Relaxed structures: amorphous Ge32Te50Se13S5

A learned potential made each cell by melting and quenching, and DFT then relaxed it at 0 K.

A cell of the glass, with its volume free (32 Ge, 5 S, 13 Se and 50 Te atoms), relaxed in r2SCAN+rVV10:
100
Lattice="14.7273 0 0 0 14.7273 0 0 0 14.7273" pbc="T T T"
Te 0.982 13.918 0.004
Se 12.461 5.728 0.14
Te 4.737 11.257 0.144
Ge 10.342 0.005 0.223
Te 8.12 12.779 0.151
Ge 4.061 2.665 0.302
Te 12.442 2.12 0.382
Ge 1.768 9.472 0.425
Ge 5.309 8.745 0.547
Se 5.87 5.068 0.715
Ge 0.24 1.596 0.753
Ge 10.338 6.701 0.943
Ge 9.987 11.298 1.302
Te 11.959 12.925 1.419
Te 3.368 0.099 1.59
Se 7.451 8.548 1.574
Te 9.349 3.981 1.915
Te 14.228 9.936 1.944
Te 3.565 8.002 2.317
Ge 6.364 4.452 3.037
Ge 12.506 5.127 3.056
S -0.001 6.214 3.149
Se 11.173 7.31 3.232
Te 10.385 1.753 3.311
Te 3.484 4.129 3.339
Se 6.256 1.241 3.399
Te 0.068 1.85 3.386
Ge 7.439 13.704 3.408
Ge 7.16 9.984 3.467
Ge 2.675 1.61 3.64
Se 9.442 10.749 3.598
Te 5.382 11.851 3.558
Ge 5.505 6.886 3.9
Ge 13.515 8.132 3.959
Te 1.231 10.587 4.116
Te 0.267 13.083 4.579
Se 6.652 8.544 5.292
S 11.262 13.784 5.345
Te 8.927 5.396 5.404
Ge 7.267 1.717 5.512
Ge 9.447 2.81 5.505
Te 0.514 5.174 5.463
Te 3.711 0.322 5.686
Te 3.664 6.037 5.699
Se 12.313 10.392 5.937
Te 12.459 4.967 6.026
Ge 9.753 12.268 6.111
Ge 13.007 12.685 6.226
Te 7.513 13.926 6.191
Te 14.336 1.518 6.884
Te 0.034 7.475 6.998
Te 2.589 8.603 7.029
Te 5.702 2.982 7.135
Se 9.772 8.302 7.354
Ge 7.412 4.952 7.504
Te 4.88 11.207 7.461
Ge 1.958 0.716 7.558
Te 10.813 1.891 7.563
Ge 11.371 9.964 8.097
S 1.476 13.395 8.439
Te 1.401 4.626 8.539
Te 6.037 6.953 8.464
Ge 13.668 3.403 8.827
Te 13.126 13.038 8.868
Se 9.247 4.839 9.02
Te 7.211 11.003 8.984
Te 10.474 12.263 8.987
Ge 8.088 8.456 9.106
Te 8.826 0.891 9.191
Ge 3.011 11.927 9.213
Te 2.878 2.367 9.364
S 12.751 8.994 9.483
Ge 11.283 7.118 9.614
Te 1.478 9.925 9.886
Te 5.625 14.72 10.156
Ge 8.697 3.153 10.559
Se 9.401 8.247 11.023
Te 14.638 1.991 11.139
Se 6.477 3.788 11.2
Te 13.956 6.264 11.203
Te 4.405 8.878 11.395
Te 3.702 13.114 11.537
Ge 1.181 4.333 11.934
Ge 5.677 1.747 12.144
Te 7.876 11.853 12.229
Te 10.474 3.913 12.331
Te 11.107 14.421 12.276
Ge 5.352 11.106 12.383
Ge 12.29 2.026 12.474
Te 1.286 11.075 12.535
Te 13.705 13.03 12.521
S 3.59 2.13 12.772
Te 5.995 7.452 13.112
Te 12.883 9.784 13.479
Ge 13.738 7.292 13.564
Se 1.295 7.268 14.217
Ge 7.808 3.991 14.304
Te 10.274 9.218 14.309
Te 6.933 1.365 14.377
Te 1.33 3.851 14.717

A cell of the glass, with its volume free (32 Ge, 5 S, 13 Se and 50 Te atoms), relaxed in r2SCAN+rVV10:
100
Lattice="14.9124 0 0 0 14.9124 0 0 0 14.9124" pbc="T T T"
Te 0.766 1.475 0.063
Te 0.237 9.137 0.304
Te 4.883 11.665 0.525
Ge 3.23 0.859 0.648
Te 7.36 8.337 0.935
Te 4.514 3.09 1.118
Te 9.732 4.656 1.307
Te 11.342 8.317 1.629
Te 3.639 8.732 2.168
Ge 9.168 7.018 2.319
Te 14.742 0.194 2.355
Te 1.308 12.789 2.38
Te 1.378 4.3 2.466
Ge 1.082 8.543 2.648
Te 11.945 13.204 2.689
Ge 3.309 14.401 2.726
Te 5.469 12.944 2.875
Te 8.577 0.847 3.001
Ge 8.757 3.419 3.361
Te 9.618 12.004 3.547
Se 12.468 2.391 3.649
Ge 11.044 0.463 3.778
Se 6.628 4.43 3.805
Ge 0.788 6.41 3.816
Ge 12.505 8.329 3.931
Te 14.422 10.112 4.052
Te 6.974 9.87 4.519
Ge 4.572 8.835 4.585
Ge 1.467 2.899 4.669
Te 3.332 1.071 4.832
Te 13.35 6.007 4.775
Ge 8.608 7.809 4.751
Ge 14.138 1.949 5.392
S 3.158 10.337 5.448
S 14.516 14.649 5.589
Te 9.912 3.801 5.68
Se 4.505 6.791 5.795
Te 10.792 8.747 5.828
Ge 2.14 6.444 5.876
Ge 7.46 4.565 6.026
Ge 10.192 12.321 6.088
Se 5.085 13.53 6.385
Te 10.623 0.088 6.462
Se 2.03 4.185 6.631
Se 12.434 11.608 6.654
Se 7.66 6.839 6.752
Ge 12.975 13.886 7.021
Te 13.239 3.203 7.515
Te 5.796 3.253 7.511
Ge 2.975 9.812 7.625
Ge 7.185 14.011 7.724
Te 1.154 7.903 7.836
Te 8.407 11.573 7.753
Ge 3.745 13.731 8.308
Te 5.341 9.171 8.535
Te 1.824 11.983 8.524
S 2.735 0.855 8.564
Te 9.52 4.788 9.059
Te 10.356 8.746 9.244
Se 13.88 14.102 9.199
Ge 13.256 1.459 9.435
Te 12.496 6.724 9.593
Ge 7.157 3.801 9.653
Te 13.969 10.567 9.928
S 11.157 1.012 10.043
Te 5.744 13.448 10.033
Ge 5.419 10.782 10.565
Ge 10.141 2.879 10.733
Ge 2.293 1.212 10.773
Te 2.276 5.46 10.761
Ge 8.065 8.032 10.836
Se 10.417 12.489 10.813
Ge 14.562 5.042 10.889
Ge 11.523 10.379 10.918
Te 7.86 1.686 11.106
Te 5.973 5.567 11.137
Te 14.709 2.303 11.451
Se 7.34 10.264 11.84
Se 3.426 10.719 11.827
Se 2.321 14.015 11.936
Ge 11.608 6.071 12.004
Te 4.464 2.337 12.052
Te 14.5 11.37 12.527
Se 11.349 3.726 12.565
Te 9.693 7.545 13.033
Ge 11.065 12.975 13.048
Te 4.359 8.633 13.192
Ge 12.145 9.597 13.248
Te 2.893 4.44 13.328
Ge 7.65 4.998 13.256
Te 1.693 7.642 13.29
Te 13.478 13.939 13.303
Ge 4.046 0.007 13.363
Te 13.879 5.902 13.351
Te 6.108 13.344 13.623
Te 9.562 14.904 13.981
Te 6.585 2.493 14.232
S 10.916 11.173 14.367
Te 11.803 1.277 14.843
Te 5.866 6.242 14.903

A cell of the glass, with its volume free (32 Ge, 5 S, 13 Se and 50 Te atoms), relaxed in r2SCAN+rVV10:
100
Lattice="14.8766 0 0 0 14.8766 0 0 0 14.8766" pbc="T T T"
Te 9.988 10.298 0.327
Te 5.649 4.501 0.835
Se 4.043 14.495 0.821
S 13.253 11.539 1.041
Ge 2.326 1.205 1.4
Te 8.126 13.726 1.384
Ge 8.169 5.272 1.532
Te 2.649 6.413 1.537
Ge 9.887 7.964 1.542
Ge 0.489 11.83 1.602
Ge 6.112 0.473 1.678
Te 4.873 10.978 1.849
Te 12.022 0.377 1.973
Te 14.029 3.767 1.997
Ge 11.516 12.568 2.196
Te 9.057 3.021 2.479
Te 12.302 7.617 2.575
Te 0.735 14.256 2.762
Ge 1.459 4.495 2.889
Ge 6.994 12.005 2.958
Se 3.005 2.652 3.187
Te 7.955 7.305 3.172
Te 1.054 10.036 3.426
Te 5.813 0.955 4.239
Te 8.642 10.413 4.178
Te 3.404 11.188 4.354
Ge 12.029 0.268 4.542
Ge 2.722 13.924 4.751
Te 11.649 4.556 4.932
Te 12.203 12.526 4.904
Te 12.155 8.711 5.058
Te 0.745 5.454 5.167
Te 6.208 13.218 5.155
Te 4.716 7.483 5.268
Te 14.131 1.578 5.458
Te 9.659 0.924 5.601
Ge 9.407 12.615 5.554
Te 5.037 4.838 5.75
Ge 2.589 4.264 6.5
Ge 11.868 6.558 6.533
Te 1.048 12.689 6.602
Te 2.718 1.705 6.776
Ge 10.512 3.088 6.785
Ge 14.534 14.793 7.401
Te 8.418 4.425 7.603
S 8.667 8.248 7.554
Se 13.858 6.775 7.825
Ge 4.44 8.244 7.769
Se 8.876 12.084 7.92
Ge 9.956 6.462 8.1
Se 2.227 9.017 8.056
Se 12.473 13.759 8.111
Se 5.599 10.252 8.231
Te 4.88 14.234 8.158
S 11.945 2.715 8.499
Te 1.904 5.323 8.771
Ge 9.407 9.953 8.816
Ge 2.498 13.233 9.078
Ge 3.425 10.8 9.229
Ge 11.415 0.669 9.275
Te 0.994 1.098 9.336
Te 5.053 2.592 9.348
Se 11.751 9.866 9.304
Se 5.588 6.838 9.369
Te 8.864 0.183 9.569
Ge 4.177 4.993 9.928
Ge 13.3 6.302 10.102
Te 14.649 11.998 10.544
Te 10.744 6.184 10.58
Te 5.757 13.227 10.606
Te 14.407 4.052 10.873
Ge 14.376 14.596 11.167
Te 14.512 8.27 11.328
Te 8.555 9.029 11.327
Te 9.118 2.299 11.358
Ge 6.609 2.926 11.421
S 3.254 9.919 11.369
Se 12.151 0.524 11.533
Ge 11.047 10.082 11.589
Ge 5.454 9.61 11.847
Te 3.37 14.031 11.844
Se 7.196 5.172 12.023
Se 3.325 5.217 12.176
Te 10.231 12.506 12.286
Ge 1.355 12.446 12.597
S 5.544 1.737 13.017
Te 12.787 4.014 13.115
Ge 8.375 10.914 13.214
Ge 5.327 5.787 13.338
Te 12.626 8.847 13.256
Se 0.14 14.338 13.48
Te 5.949 11.68 13.655
Te 2.109 2.694 14.094
Te 5.429 8.183 14.174
Te 0.789 6.807 14.439
Ge 0.046 4.29 14.52
Te 9.743 6.167 14.537
Te 1.853 10.772 14.497
Te 9.269 2.236 14.646
Ge 6.688 2.213 14.875

A cell of the glass, with its volume free (32 Ge, 5 S, 13 Se and 50 Te atoms), relaxed in r2SCAN+rVV10:
100
Lattice="14.7868 0 0 0 14.7868 0 0 0 14.7868" pbc="T T T"
Ge 13.97 12.786 0.416
Ge 5.928 8.132 0.484
Te 6.533 5.522 0.631
Te 14.367 2.653 0.739
Te 10.975 13.679 0.742
Ge 0.513 0.202 0.798
Te 1.724 11.475 1.052
Ge 2.89 6.412 1.247
Te 10.61 6.549 1.335
Te 7.811 9.702 1.337
Te 3.674 3.999 1.939
Se 0.626 6.239 1.993
Te 4.152 8.465 2.344
Te 7.963 14.275 2.26
Ge 8.523 5.375 2.378
Ge 1.093 3.929 2.478
Se 8.899 3.027 2.659
Te 5.579 0.842 3.091
Te 10.588 8.631 3.136
Te 13.051 12.157 3.12
Te 1.458 0.297 3.248
Ge 2.093 12.533 3.448
Te 11.445 0.799 3.655
S 12.635 4.521 3.695
S 4.244 12.193 3.945
Te 13.186 8.397 4.008
Te 7.772 12.088 3.979
Ge 7.183 2.501 4.304
Se 8.025 6.383 4.427
Ge 13.645 14.382 4.523
Te 0.359 11.156 4.819
Ge 0.944 3.629 5.009
Ge 12.21 2.805 5.061
Te 4.029 5.937 5.075
Ge 6.425 4.743 5.192
Ge 13.097 6.111 5.207
Te 2.632 8.745 5.459
Te 3.315 2.788 5.835
Se 6.82 9.515 5.754
Ge 4.541 13.302 5.934
Se 14.269 2.07 6.079
Ge 7.077 13.504 6.076
Se 0.459 5.694 6.151
Te 8.253 1.064 6.274
S 10.309 10.113 6.357
Te 2.616 0.119 6.644
Ge 4.625 9.545 6.824
Te 11.144 6.312 6.903
Te 10.55 3.589 6.95
Te 13.207 13.07 7.003
S 6.686 4.825 7.447
Ge 8.358 10.165 7.513
Ge 4.726 5.95 7.624
Ge 11.922 10.709 7.848
Te 3.932 11.757 7.969
Te 11.596 0.242 8.117
Te 13.645 8.641 8.146
Te 7.777 12.56 8.448
Se 4.819 8.082 8.674
Se 8.796 8.226 8.909
Te 6.12 0.718 8.97
Se 13.217 3.926 9.124
Te 0.522 10.608 9.146
Te 3.382 4.564 9.364
Te 1.009 1.037 9.66
Ge 13.231 1.582 9.705
Te 1.565 6.574 9.992
Ge 8.135 1.856 10.444
Te 9.589 4.982 10.384
Te 11.09 10.969 10.377
Ge 14.733 4.652 10.811
Ge 12.023 8.118 10.899
Te 4.448 14.527 10.986
Ge 8.013 8.468 11.125
Ge 13.61 11.078 11.133
Se 6.21 6.856 11.411
Te 4.298 10.127 11.405
Te 1.277 2.65 11.857
Te 6.152 3.167 11.891
Te 12.122 1.432 12.086
Ge 11.207 3.878 12.096
Te 7.501 10.797 12.119
Te 2.053 11.623 12.104
Te 14.228 13.356 12.218
Te 8.576 14.565 12.255
Se 13.699 9.101 12.443
Ge 7.965 5.147 12.747
Te 13.147 5.615 12.683
Te 9.821 7.654 12.855
Ge 4.825 8.129 12.996
Ge 6.047 14.471 13.025
Te 2.703 6.702 13.434
Ge 9.211 10.004 13.936
Ge 3.02 13 14.141
Se 9.949 3.645 14.161
Te 11.469 11.266 14.198
S 2.435 0.359 14.309
Te 6.079 1.952 14.418
Se 5.359 12.737 14.542
Ge 8.977 1.277 14.63

A cell of the glass, with its volume free (32 Ge, 5 S, 13 Se and 50 Te atoms), relaxed in r2SCAN+rVV10:
100
Lattice="14.8927 0 0 0 14.8927 0 0 0 14.8927" pbc="T T T"
Te 8.419 13.949 0.426
S 2.199 3.362 0.471
Ge 4.264 4.291 0.61
Ge 5.694 2.251 0.787
Te 2.298 13.808 0.904
Se 9.052 10.171 1.343
Te 8.219 6.321 1.409
Te 13.356 2.053 1.641
S 5.571 11.818 1.671
Ge 6.068 7.823 1.813
Ge 14.268 10.634 1.783
Te 1.745 9.561 1.866
Te 12.73 8.504 1.953
Te 11.425 13.249 2.083
Te 3.921 6.247 2.25
Te 11.818 4.183 2.644
Te 5.338 0.609 2.82
Ge 7.342 10.957 2.8
S 8.773 1.546 3.004
Ge 10.421 9.081 2.994
Te 13.863 12.679 3.312
Se 1.678 0.644 3.554
Ge 14.866 2.28 3.682
Se 1.042 4.386 3.657
Te 9.584 6.693 3.726
Ge 3.258 2.629 3.763
S 7.927 12.788 3.938
Ge 10.751 1.973 4.09
Te 6.545 8.956 4.206
Ge 10.135 12.457 4.197
Ge 7.066 1.853 4.398
Te 6.55 4.408 4.388
Te 3.37 12.221 4.715
Ge 3.428 9.512 4.893
Se 10.67 10.291 5.011
Te 0.675 9.161 5.121
Ge 12.44 4.315 5.374
Se 3.071 6.321 5.616
Se 13.693 2.29 5.795
Te 13.662 6.524 5.846
Te 9.952 3.727 6.109
Ge 1.028 4.658 6.195
Te 10.987 13.885 6.199
Ge 4.766 4.597 6.31
Se 7.057 0.712 6.443
Te 3.369 2.427 6.545
Ge 1.982 12.495 6.845
Te 0.835 14.821 6.848
Te 0.014 10.792 7.219
Te 7.513 11.056 7.227
Se 4.024 9.566 7.362
Ge 9.187 1.298 7.607
Ge 3.501 7.304 7.806
Ge 9.461 12.537 7.921
Te 5.639 5.943 8.384
Ge 14.665 7.446 8.721
Te 3.418 12.185 9.065
Te 8.195 3.51 9.17
S 1.915 6.577 9.165
Te 11.38 11.026 9.163
Te 12.069 0.378 9.403
Ge 0.94 14.723 9.453
Ge 6.536 12.013 9.56
Se 10.523 7.373 9.657
Te 8.478 14.07 9.741
Se 13.767 5.443 9.898
Te 3.475 14.83 10.001
Te 0.15 12.395 10.352
Te 14.353 1.65 10.543
Te 10.563 3.359 10.736
Ge 12.499 13.06 10.678
Ge 9.991 9.386 10.829
Te 6.464 2.272 11
Te 7.422 9.817 11.002
Te 14.289 9.145 11.099
Te 2.077 3.248 11.267
Te 4.074 8.919 11.343
Ge 10.11 5.813 11.431
Ge 0.059 4.928 11.851
Se 7.837 6.176 12.086
Ge 1.69 8.683 12.285
Ge 6.906 4.105 12.827
Te 12.984 3.653 13.116
Te 11.89 13.324 13.197
Se 4.788 5.119 13.324
Te 10.737 9.322 13.311
Te 7.785 11.98 13.29
Te 9.946 0.436 13.484
Te 11.645 6.13 13.549
Te 4.841 0.955 13.553
Ge 2.424 2.019 13.579
Te 1.155 6.509 13.632
Ge 13.351 8.558 13.633
Te 3.324 12.249 13.578
Te 0.659 0.112 13.946
Te 5.105 8.539 14.189
Ge 1.688 10.219 14.23
Se 14.358 11.21 14.283
Ge 5.627 11.076 14.453
Te 8.078 2.944 14.873

A cell of the glass, with its volume free (32 Ge, 5 S, 13 Se and 50 Te atoms), relaxed in r2SCAN+rVV10:
100
Lattice="14.8913 0 0 0 14.8913 0 0 0 14.8913" pbc="T T T"
Te 4.637 8.031 0.034
Te 3.435 10.525 -0.001
Ge 8.166 0.548 0.121
Te 14.201 2.509 0.247
Ge 11.291 6.867 0.481
Te 8.711 9.59 0.515
S 7.521 13.337 0.497
Se 10.488 0.48 0.655
Ge 9.757 12.61 0.709
Se 1.478 13.908 0.891
Ge 3.623 0.027 1.161
Te 7.08 2.37 1.65
Te 3.365 2.59 1.599
Te 1.007 7.108 1.61
Ge 0.882 2.359 2.368
Ge 5.919 8.144 2.364
Te 6.898 10.52 2.432
Te 12.925 5.775 2.455
Te 7.834 6.327 2.539
Ge 0.675 9.495 2.849
Te 3.324 10.507 2.863
Te 12.393 9.357 3.009
Te 4.776 13.688 3.134
Te 10.706 4.127 3.215
Se 12.535 11.927 3.396
Ge 6.558 0.663 3.533
Te 12.253 1.81 3.655
Te 0.609 0.123 3.757
Se 4.609 7.392 4.233
Te 8.54 13.982 4.181
Te 0.788 4.127 4.316
Ge 6.362 5.809 4.617
S 4.997 4.041 4.805
Ge 10.427 0.667 5.099
Te 0.908 8.11 5.231
Ge 13.233 8.721 5.43
Ge 5.671 1.997 5.469
Se 9.632 10.618 5.472
Ge 1.048 1.882 5.598
Ge 11.721 11.76 5.62
Te 3.099 10.142 5.854
Te 11.587 6.772 6.037
Te 1.705 12.446 6.03
Te 9.38 2.784 6.202
Te 3.428 1.166 6.695
Te 7.79 6.153 6.799
S 13.148 10.494 6.803
Te 11.755 14.061 6.818
Te 5.657 11.863 6.875
Te 6.745 9.261 7.213
Te 7.307 1.464 7.454
Se 14.495 1.723 7.477
Se 3.609 5.668 7.549
Ge 9.318 9.788 7.671
Ge 5.84 5.637 8.461
Te 10.781 7.756 8.472
Te 0.016 5.682 8.585
Ge 0.903 3.244 8.802
Ge 3.442 2.957 8.946
Te 1.661 12.542 8.855
Te 2.042 9.256 9.128
Ge 4.322 12.405 9.096
Ge 2.313 6.569 9.441
Te 8.606 13.457 9.402
Te 10.261 11.27 9.569
Te 6.43 3.565 10.024
Te 5.349 14.6 9.985
Se 5.962 7.321 10.146
Te 9.481 4.323 10.255
Ge 13.823 0.192 10.418
Te 2.827 0.814 10.686
Se 12.024 4.849 10.662
Te 4.704 10.502 10.899
Se 13.45 10.345 11.116
Te 0.175 2.489 11.23
Te 11.336 1.088 11.368
Ge 0.855 9.966 11.381
Ge 5.447 5.446 11.545
Te 2.882 5 11.576
Te 2.156 12.223 12.026
Ge 8.167 13.396 11.986
Te 9.651 8.256 12.055
Ge 9.11 5.747 12.425
Te 7.793 1.074 12.516
Ge 12.466 3.342 12.539
Se 1.554 8.071 12.597
Te 14.548 13.633 12.731
Te 6.179 11.802 12.941
Se 10.256 12.572 13.014
Ge 3.256 1.832 13.318
Ge 7.102 8.976 13.275
Ge 12.473 9.928 13.412
Se 12.966 7.352 13.5
Ge 11.757 14.518 13.575
Te 6.804 5.411 13.722
S 4.577 0.034 14.052
Ge 0.998 0.69 14.051
Te 10.417 4.46 14.317
Ge 0.081 8.299 14.447
S 14.449 10.412 14.751
